Relaxed surfaces of NaSbO3 (R-3)

Miller indices refer to the conventional cell with roughly a = 5.3 Å, c = 15.9 Å. A slab's termination, or an adsorbate's site, needn't be the most stable one. Unless it was free, the lattice is the bulk crystal's, which may come from another functional.

A (0001) slab (6 Na, 18 O and 6 Sb atoms), relaxed in r2SCAN:
30
Lattice="5.3129 0 0 -2.6564 4.6011 0 0 0 29.8664" pbc="T T F"
Na 0 0 7.647
O 2.044 0.019 8.494
O 4.274 1.761 8.494
O 1.651 2.821 8.494
Sb 0 3.067 9.56
Sb 2.656 1.534 9.657
O 0.988 1.77 10.732
O -1.618 2.86 10.732
O 0.629 4.572 10.732
Na 0 0 11.847
Na 0 3.067 12.717
O 1.599 0.204 13.813
O 4.337 1.282 13.813
O 2.034 3.115 13.813
Sb 2.656 1.534 14.838
Sb 0 0 15.028
O 3.632 0.251 16.053
O 1.058 1.33 16.053
O 3.279 3.02 16.053
Na 0 3.067 17.149
Na 2.656 1.534 18.02
O -0.629 1.563 19.135
O 1.618 3.275 19.135
O -0.988 4.365 19.135
Sb 0 0 20.209
Sb 0 3.067 20.306
O 0.612 1.514 21.373
O -1.651 3.314 21.373
O 1.039 4.374 21.373
Na 2.656 1.534 22.219
